Relaxed structures from a DFT study of Co on Al's site in CuAl2 (I4/mcm)

They can include metastable forms and reference structures, such as a clean host or a free molecule. Learned potentials proposed many of the starting structures, and made any amorphous part.

A periodic cell (Al63CoCu32, net moment 0.8 μB), relaxed in PBEsol:
96
Lattice="11.999 0 0 0 11.999 0 0 0 9.6361" pbc="T T T"
Co 0.859 3.859 0
Cu -0.001 0.012 1.201
Cu 3.033 2.964 1.187
Cu 9.011 3 1.201
Cu 5.993 5.992 1.201
Cu 11.963 6.033 1.187
Cu 2.992 8.994 1.201
Cu 8.991 9.001 1.2
Cu 6.001 11.991 1.2
Al 1.955 4.956 2.211
Al 0.98 2.089 2.335
Al 11.088 3.981 2.336
Al 3.961 0.952 2.408
Al 9.95 0.951 2.385
Al 6.967 2.05 2.41
Al 5.047 3.945 2.408
Al 8.041 5.042 2.409
Al 3.897 6.897 2.39
Al 9.951 6.961 2.408
Al 0.945 8.047 2.408
Al 6.939 8.051 2.404
Al 5.051 9.94 2.404
Al 11.048 9.967 2.41
Al 2.042 11.041 2.41
Al 8.044 11.045 2.396
Cu 0.013 0.039 3.607
Cu 6.003 0.006 3.608
Cu 3.004 3.008 3.605
Cu 9.037 3.014 3.606
Cu 0.008 6.005 3.605
Cu 5.985 5.998 3.609
Cu 2.998 8.985 3.609
Cu 9.004 9.003 3.609
Al 2.074 0.955 4.814
Al 8.058 0.962 4.814
Al 5.055 2.053 4.815
Al 11.072 2.073 4.814
Al 6.961 3.95 4.814
Al 1.014 4.015 4.815
Al 3.941 5.049 4.815
Al 9.954 5.075 4.814
Al 2.049 6.941 4.815
Al 8.028 6.963 4.815
Al 5.049 8.049 4.815
Al 11.052 8.055 4.815
Al 0.95 9.961 4.815
Al 6.963 9.963 4.815
Al 3.963 11.028 4.815
Al 9.961 11.057 4.814
Cu 0.013 0.038 6.022
Cu 6.003 0.006 6.021
Cu 3.004 3.008 6.025
Cu 9.037 3.014 6.022
Cu 0.008 6.005 6.025
Cu 5.985 5.998 6.021
Cu 2.998 8.985 6.021
Cu 9.004 9.003 6.021
Al 3.961 0.952 7.222
Al 9.95 0.951 7.243
Al 6.967 2.05 7.219
Al 5.046 3.945 7.222
Al 8.04 5.042 7.22
Al 3.897 6.897 7.24
Al 9.951 6.961 7.222
Al 0.945 8.047 7.221
Al 6.939 8.05 7.226
Al 5.051 9.94 7.225
Al 11.048 9.967 7.219
Al 2.042 11.041 7.22
Al 8.045 11.045 7.234
Al 0.979 2.089 7.293
Al 11.087 3.98 7.293
Al 1.955 4.956 7.419
Cu -0.001 0.012 8.427
Cu 3.032 2.964 8.442
Cu 9.011 3 8.427
Cu 5.993 5.992 8.429
Cu 11.963 6.032 8.442
Cu 2.992 8.994 8.428
Cu 8.991 9.001 8.429
Cu 6.001 11.991 8.429
Al 2.037 0.98 9.632
Al 8.052 0.957 9.632
Al 5.075 2.041 9.633
Al 11.134 2.135 9.632
Al 6.969 3.952 9.633
Al 3.932 5.018 9.633
Al 9.98 5.037 9.632
Al 2.018 6.933 9.633
Al 8.036 6.956 9.633
Al 5.045 8.045 9.633
Al 11.04 8.076 9.633
Al 6.937 9.937 9.633
Al 0.952 9.969 9.633
Al 3.957 11.037 9.633
Al 9.956 11.051 9.632

A periodic cell (Al63CoCu32, net moment 1.6 μB), relaxed in r2SCAN:
96
Lattice="12.0007 0 0 0 12.0007 0 0 0 9.6017" pbc="T T T"
Al 2.035 0.973 0
Al 8.047 0.956 0
Al 5.066 2.039 0
Al 11.092 2.091 0
Co 0.833 3.833 0
Al 6.965 3.956 0
Al 3.937 5.023 0
Al 9.974 5.036 0
Al 2.023 6.937 0
Al 8.042 6.954 0
Al 5.037 8.037 0
Al 11.039 8.067 0
Al 6.948 9.948 0
Al 0.956 9.965 0
Al 3.953 11.042 0
Al 9.957 11.048 0
Cu 11.997 0.004 1.201
Cu 3.026 2.979 1.191
Cu 9.004 2.997 1.201
Cu 5.994 5.995 1.2
Cu 11.979 6.026 1.191
Cu 2.995 8.995 1.2
Cu 8.994 9.002 1.201
Cu 6.002 11.994 1.201
Al 0.976 2.08 2.348
Al 11.081 3.977 2.348
Al 1.981 4.982 2.283
Al 3.962 0.954 2.401
Al 9.952 0.952 2.39
Al 6.967 2.046 2.403
Al 5.045 3.952 2.401
Al 8.044 5.043 2.399
Al 3.918 6.918 2.396
Al 9.954 6.962 2.401
Al 0.952 8.045 2.401
Al 6.95 8.044 2.402
Al 5.044 9.951 2.402
Al 11.047 9.967 2.403
Al 2.043 11.044 2.399
Al 8.044 11.044 2.4
Cu 0.012 0.033 3.597
Cu 6.004 0.003 3.602
Cu 3.007 3.004 3.597
Cu 9.033 3.012 3.597
Cu 0.004 6.007 3.597
Cu 5.992 5.998 3.6
Cu 2.998 8.993 3.6
Cu 9.003 9.004 3.602
Al 2.058 0.967 4.801
Al 8.055 0.966 4.801
Al 5.051 2.05 4.801
Al 11.076 2.075 4.801
Al 1.003 4.003 4.801
Al 6.97 3.955 4.801
Al 3.948 5.045 4.801
Al 9.967 5.059 4.801
Al 2.045 6.948 4.801
Al 8.036 6.962 4.801
Al 5.042 8.042 4.801
Al 11.05 8.051 4.801
Al 0.955 9.97 4.801
Al 6.958 9.958 4.801
Al 3.962 11.036 4.801
Al 9.966 11.055 4.801
Cu 0.012 0.033 6.004
Cu 6.004 0.003 6
Cu 3.007 3.004 6.004
Cu 9.033 3.012 6.004
Cu 0.004 6.007 6.004
Cu 5.992 5.998 6.002
Cu 2.998 8.993 6.002
Cu 9.003 9.004 6
Al 3.962 0.954 7.201
Al 9.952 0.952 7.212
Al 6.967 2.046 7.198
Al 5.045 3.952 7.201
Al 8.044 5.043 7.203
Al 3.918 6.918 7.205
Al 9.954 6.962 7.201
Al 0.952 8.045 7.201
Al 6.95 8.044 7.2
Al 5.044 9.951 7.2
Al 11.047 9.967 7.198
Al 2.043 11.044 7.203
Al 8.044 11.044 7.202
Al 0.976 2.08 7.254
Al 11.081 3.977 7.254
Al 1.981 4.982 7.319
Cu 11.997 0.004 8.401
Cu 3.026 2.979 8.411
Cu 9.004 2.997 8.401
Cu 5.994 5.995 8.402
Cu 11.979 6.026 8.411
Cu 2.995 8.995 8.402
Cu 8.994 9.002 8.401
Cu 6.002 11.994 8.401

A periodic cell (Al63CoCu32, net moment 1 μB), relaxed in RPBE:
96
Lattice="12.2137 0 0 0 12.2137 0 0 0 9.8259" pbc="T T T"
Al 2.062 1.002 0
Al 8.201 0.967 0
Al 5.173 2.076 0
Al 11.333 2.173 0
Co 0.872 3.926 0
Al 7.087 4.018 0
Al 3.992 5.108 0
Al 10.162 5.115 0
Al 2.054 7.045 0
Al 8.197 7.061 0
Al 5.135 8.189 0
Al 11.236 8.226 0
Al 0.964 10.141 0
Al 7.067 10.121 0
Al 4.008 11.251 0
Al 10.127 11.254 0
Cu 12.21 0.01 1.23
Cu 3.094 3.014 1.218
Cu 9.17 3.049 1.23
Cu 6.096 6.101 1.227
Cu 12.175 6.147 1.218
Cu 3.047 9.15 1.227
Cu 9.149 9.161 1.229
Cu 6.108 12.203 1.229
Al 1.989 5.043 2.279
Al 10.131 0.971 2.44
Al 0.99 2.13 2.394
Al 11.291 4.044 2.394
Al 4.026 0.958 2.461
Al 7.088 2.089 2.459
Al 5.142 4.012 2.459
Al 8.19 5.139 2.456
Al 3.956 7.01 2.453
Al 10.118 7.079 2.461
Al 0.959 8.196 2.459
Al 7.065 8.191 2.461
Al 5.138 10.119 2.461
Al 11.25 10.142 2.459
Al 2.086 11.244 2.456
Al 8.197 11.251 2.455
Cu 0.015 0.037 3.682
Cu 6.113 0.004 3.685
Cu 3.06 3.06 3.681
Cu 9.197 3.069 3.682
Cu 0.007 6.114 3.681
Cu 6.091 6.105 3.683
Cu 3.052 9.145 3.683
Cu 9.165 9.166 3.685
Al 2.106 0.979 4.913
Al 8.208 0.977 4.913
Al 5.149 2.093 4.913
Al 11.287 2.126 4.913
Al 7.087 4.021 4.913
Al 1.02 4.073 4.913
Al 4.006 5.142 4.913
Al 10.139 5.16 4.913
Al 2.089 7.059 4.913
Al 8.181 7.08 4.913
Al 5.143 8.196 4.913
Al 11.254 8.203 4.913
Al 0.968 10.141 4.913
Al 7.08 10.133 4.913
Al 4.026 11.234 4.913
Al 10.137 11.262 4.913
Cu 0.015 0.037 6.144
Cu 6.113 0.004 6.141
Cu 3.06 3.06 6.144
Cu 9.197 3.069 6.144
Cu 0.007 6.114 6.144
Cu 6.091 6.105 6.143
Cu 3.052 9.145 6.143
Cu 9.165 9.166 6.141
Al 4.026 0.958 7.365
Al 10.131 0.971 7.386
Al 0.99 2.13 7.432
Al 7.088 2.089 7.367
Al 5.142 4.012 7.367
Al 11.291 4.044 7.432
Al 8.19 5.139 7.37
Al 3.956 7.01 7.372
Al 10.118 7.079 7.365
Al 0.959 8.196 7.367
Al 7.065 8.191 7.365
Al 5.138 10.119 7.365
Al 11.25 10.142 7.367
Al 2.086 11.244 7.37
Al 8.197 11.251 7.371
Al 1.989 5.043 7.547
Cu 12.21 0.01 8.596
Cu 3.094 3.014 8.608
Cu 9.17 3.049 8.596
Cu 6.096 6.101 8.599
Cu 12.175 6.147 8.608
Cu 3.047 9.15 8.599
Cu 9.149 9.161 8.597
Cu 6.108 12.203 8.597
